Relaxed surfaces of Sb2I2Mg (R3m)

Miller indices refer to the conventional cell with roughly a = 4.1 Å, c = 68.3 Å. A slab's termination, or an adsorbate's site, needn't be the most stable one. Unless it was free, the lattice is the bulk crystal's, which may come from another functional.

A (0001) slab (4 I, 2 Mg and 4 Sb atoms), relaxed in r2SCAN+rVV10 with the first 5 atoms held:
10
Lattice="4.1261 0 0 -2.063 3.5733 0 0 0 34.8648" pbc="T T F"
I 2.063 1.191 12.294
Mg 0 0 13.973
I 0 2.382 15.652
Sb 2.063 1.191 19.189
Sb 0 0 20.79
Sb 0 0 7.212
Sb 0 2.382 8.807
I 0 2.382 24.311
Mg 0 0 25.99
I 2.063 1.191 27.666

A (0001) slab (4 I, 2 Mg and 4 Sb atoms), relaxed in r2SCAN+rVV10 with the first 5 atoms held:
10
Lattice="4.1261 0 0 -2.063 3.5733 0 0 0 34.8211" pbc="T T F"
Sb 0 0 14.031
Sb 0 2.382 15.633
I 2.063 1.191 19.165
Mg 0 0 20.845
I 0 2.382 22.523
I 0 0 7.182
Mg 2.063 1.191 8.859
I 0 2.382 10.539
Sb 2.063 1.191 26.016
Sb 0 0 27.611

A (1 1 -2 42) slab (36 I, 18 Mg and 36 Sb atoms), relaxed in r2SCAN+rVV10 with the first 30 atoms held:
90
Lattice="7.1466 0 0 2.3822 37.5897 0 0 0 27.4818" pbc="T T F"
Sb 4.764 6.896 12.369
I 7.147 12.326 12.441
Mg 5.956 14.987 12.412
I 4.764 17.646 12.381
Sb 5.956 25.69 12.368
Mg 2.382 33.797 12.43
I 3.573 36.456 12.4
Sb 5.956 4.285 12.458
Sb 7.147 23.08 12.458
I 8.338 31.137 12.46
Sb 1.191 5.31 13.689
Mg 2.382 13.402 13.732
I 1.191 16.061 13.702
Sb 2.382 24.105 13.688
I 7.147 34.871 13.72
Sb 2.382 2.7 13.779
I 3.573 10.741 13.762
Sb 3.573 21.495 13.779
I 4.764 29.552 13.78
Mg 5.956 32.212 13.751
Sb 4.764 3.725 15.009
I 4.764 14.476 15.022
Sb 5.956 22.52 15.009
I 3.573 33.286 15.04
Sb 5.956 1.115 15.099
I 7.147 9.156 15.082
Mg 5.956 11.816 15.053
Sb 7.147 19.91 15.099
I 8.338 27.966 15.101
Mg 2.382 30.627 15.071
I 5.694 0.328 7.232
I 7.401 19.105 7.21
Sb 3.242 7.959 8.097
Sb 4.42 26.785 8.111
I 3.7 17.015 8.459
I 4.632 35.826 8.477
Mg 3.526 0.684 8.805
Mg 2.422 19.46 8.782
I 1.358 2.134 9.534
I 4.588 20.916 9.507
Sb 5.646 7.477 9.709
Mg 5.991 18.373 9.663
Sb 6.83 26.289 9.71
Mg 9.486 37.181 9.685
Sb 4.242 9.932 9.846
I 7.188 15.604 9.799
I 8.29 34.413 9.818
Sb 5.433 28.748 9.865
Sb 1.731 8.54 10.426
Sb 2.916 27.37 10.446
I 3.582 13.901 11.117
Mg 2.411 16.559 11.128
I 4.746 32.708 11.139
Mg 5.922 35.368 11.144
I 4.814 0.476 11.249
Sb 2.442 5.841 11.169
I 8.282 19.26 11.227
Sb 3.615 24.665 11.168
Sb 1.117 2.297 16.323
I 3.624 7.559 16.265
Mg 2.344 10.272 16.339
Sb 2.31 21.091 16.326
I 4.697 26.357 16.272
I 7.175 31.701 16.348
I 1.174 12.935 16.351
Mg 5.979 29.057 16.353
Sb 4.723 37.316 16.447
Sb 3.537 18.518 16.507
Sb 4.706 0.697 17.633
Sb 5.91 19.527 17.644
I 4.721 11.223 17.667
I 3.616 30.026 17.684
Mg 5.909 8.466 17.833
Mg 2.405 27.259 17.834
I 7.306 5.945 18.023
I 8.141 24.731 18.028
Sb 7.738 35.552 18.231
Sb 6.612 16.824 18.341
Mg 2.335 7.394 18.717
Mg 5.979 26.192 18.729
Sb 5.206 34.156 18.715
Sb 4.117 15.4 18.892
I 1.061 9.847 19.007
I 7.264 28.64 19.022
Sb 3.839 36.608 19.073
Sb 2.706 17.841 19.162
I 4.494 7.774 20.293
I 3.813 26.566 20.295
Sb 6.247 35.971 20.608
Sb 5.131 17.303 20.713
